Relaxed surfaces of SnMgO4H2 (Pm)

Miller indices refer to the conventional cell with roughly a = 5.5 Å, b = 3.2 Å, c = 5.0 Å, beta = 112.2°. A slab's termination, or an adsorbate's site, needn't be the most stable one. Unless it was free, the lattice is the bulk crystal's, which may come from another functional.

A (11-1) slab (10 H, 5 Mg, 20 O and 5 Sn atoms), relaxed in r2SCAN+rVV10 with the first 12 atoms held:
40
Lattice="5.7589 0 0 -2.4834 5.3617 0 0 0 25.5394" pbc="T T F"
O 3.953 1.202 10.693
O -0.232 3.878 10.696
O 0.374 1.728 12.282
O 1.916 4.374 12.307
Mg 4.136 1.104 12.741
H 1.175 1.2 12.671
Sn -0.017 3.782 12.744
H 2.701 3.847 12.696
O 2.251 0.405 13.257
O 3.953 3.091 13.254
O 0.374 3.616 14.843
O 4.4 0.901 14.868
O 1.943 0.623 7.169
O 3.659 3.302 7.188
H 2.75 0.064 7.406
H -1.276 2.81 7.458
Mg 1.855 2.591 7.797
Sn -2.309 5.23 7.793
O 1.562 4.633 8.028
O -0.101 1.911 8.133
O 1.95 2.501 9.845
O -2.077 5.159 9.817
Sn 0.023 1.817 10.203
H 2.755 1.968 10.237
Mg 1.705 4.574 10.219
H -1.079 4.441 10.319
H 5.202 0.353 15.225
H 1.217 3.056 15.209
Mg 4.14 2.978 15.324
Sn 2.487 0.287 15.365
O 2.233 2.321 15.718
O -1.84 4.96 15.714
O 2.747 0.211 17.403
O 4.289 2.821 17.531
Mg -1.768 4.975 17.742
Sn 2.311 2.225 17.785
H -0.676 2.282 17.909
H 1.423 4.671 18.08
O 0.591 1.522 18.346
O 2.251 4.169 18.321

A (001) slab (6 H, 3 Mg, 12 O and 3 Sn atoms), relaxed in r2SCAN+rVV10 with the first 10 atoms held:
24
Lattice="3.1818 0 0 0 5.4178 0 0 0 28.0179" pbc="T T F"
H 0 0.234 11.683
H 1.591 2.841 11.747
O 0 0.225 13.249
O 1.591 2.977 13.202
Mg 1.591 1.145 14.177
Sn 0 3.877 14.154
O 0 2.122 15.25
O 1.591 4.739 15.3
H 0 2.17 16.271
H 1.591 4.777 16.334
H 1.591 1.211 7.567
O 1.591 1.002 8.511
O 0 3.654 8.645
Mg 1.591 4.573 9.515
Sn 0 1.982 9.651
O 0 0.196 10.612
O 1.591 2.802 10.696
O 0 2.188 17.68
O 1.591 4.885 17.701
Sn 0 0.439 18.714
Mg 1.591 3.041 18.679
O 1.591 1.232 19.74
O 0 3.996 19.752
H 0 4.081 20.708

A (101) slab (8 H, 4 Mg, 16 O and 4 Sn atoms), relaxed in r2SCAN+rVV10 with the first 13 atoms held:
32
Lattice="3.1818 0 0 0 8.6673 0 0 0 25.1407" pbc="T T F"
Mg 1.591 5.83 10.328
O 0 7.226 10.721
O 1.591 2.271 11.398
H 0 7.807 11.562
Sn 0 3.539 11.73
O 1.591 4.877 12.246
O 0 8.628 12.895
H 1.591 5.457 13.103
Mg 1.591 1.233 13.195
O 0 2.629 13.588
O 1.591 6.342 14.265
H 0 3.21 14.429
Sn 0 7.609 14.598
O 0 0.437 7.207
Mg 1.591 1.847 7.462
H 1.591 6.531 7.622
O 0 3.001 7.678
H 0 3.687 8.364
O 1.591 6.858 8.532
Sn 0 8.294 8.944
O 1.591 0.805 9.509
O 0 4.591 10.07
H 1.591 1.481 10.372
O 1.591 0.245 15.163
O 0 4.044 15.659
H 1.591 0.847 16.086
Mg 1.591 5.229 16.083
O 0 6.661 16.489
O 1.591 1.648 17.167
H 0 7.252 17.249
Sn 0 2.992 17.348
O 1.591 4.141 17.971

A (001) slab (18 H, 9 Mg, 36 O and 9 Sn atoms), relaxed in r2SCAN+rVV10 with the first 30 atoms held:
72
Lattice="5.4178 0 0 0 9.5455 0 0 0 28.1453" pbc="T T F"
H 0.234 0 11.747
H 0.234 3.182 11.747
H 0.234 6.364 11.747
H 2.841 1.591 11.811
H 2.841 4.773 11.811
H 2.841 7.955 11.811
O 0.225 0 13.313
O 2.977 1.591 13.265
O 0.225 3.182 13.313
O 2.977 4.773 13.265
O 0.225 6.364 13.313
O 2.977 7.955 13.265
Sn 3.877 0 14.218
Mg 1.145 1.591 14.241
Sn 3.877 3.182 14.218
Mg 1.145 4.773 14.241
Sn 3.877 6.364 14.218
Mg 1.145 7.955 14.241
O 2.122 0 15.313
O 2.122 3.182 15.313
O 2.122 6.364 15.313
O 4.739 1.591 15.364
O 4.739 4.773 15.364
O 4.739 7.955 15.364
H 2.17 0 16.334
H 2.17 3.182 16.334
H 2.17 6.364 16.334
H 4.777 1.591 16.398
H 4.777 4.773 16.398
H 4.777 7.955 16.398
H 1.098 7.963 7.685
H 3.626 0.121 7.774
O 1.025 7.982 8.646
O 1.055 1.518 8.685
O 3.717 3.137 8.73
O 1.048 4.79 8.655
O 3.703 9.529 8.724
O 3.694 6.417 8.763
Sn 1.933 3.183 9.507
Mg 4.628 4.75 9.507
Mg 4.665 1.685 9.681
Sn 1.972 6.264 9.656
Mg 4.597 7.877 9.732
Sn 1.887 0.064 9.758
O 0.227 3.168 10.72
O 0.224 6.417 10.72
O 0.109 9.495 10.728
O 2.846 1.554 10.778
O 2.833 4.742 10.779
O 2.761 8.009 10.762
O 4.931 1.632 17.819
O 4.843 7.903 17.776
O 2.055 0.047 17.87
O 2.228 3.182 17.936
O 4.944 4.785 17.882
O 2.211 6.309 17.865
Sn 0.427 3.165 18.725
Mg 3.11 1.497 18.82
Mg 3.113 4.794 18.829
Sn 0.441 6.438 18.759
Mg 3.029 8.038 18.862
Sn 0.324 9.466 18.867
O 4.037 0.024 19.842
O 4.104 3.202 19.924
O 4.077 6.332 19.923
O 1.216 7.908 19.905
O 1.272 1.645 20.008
O 1.286 4.754 19.984
H 4.199 6.676 20.813
H 1.094 1.551 20.948
H 4.212 3.008 20.858
H 1.124 4.83 20.928
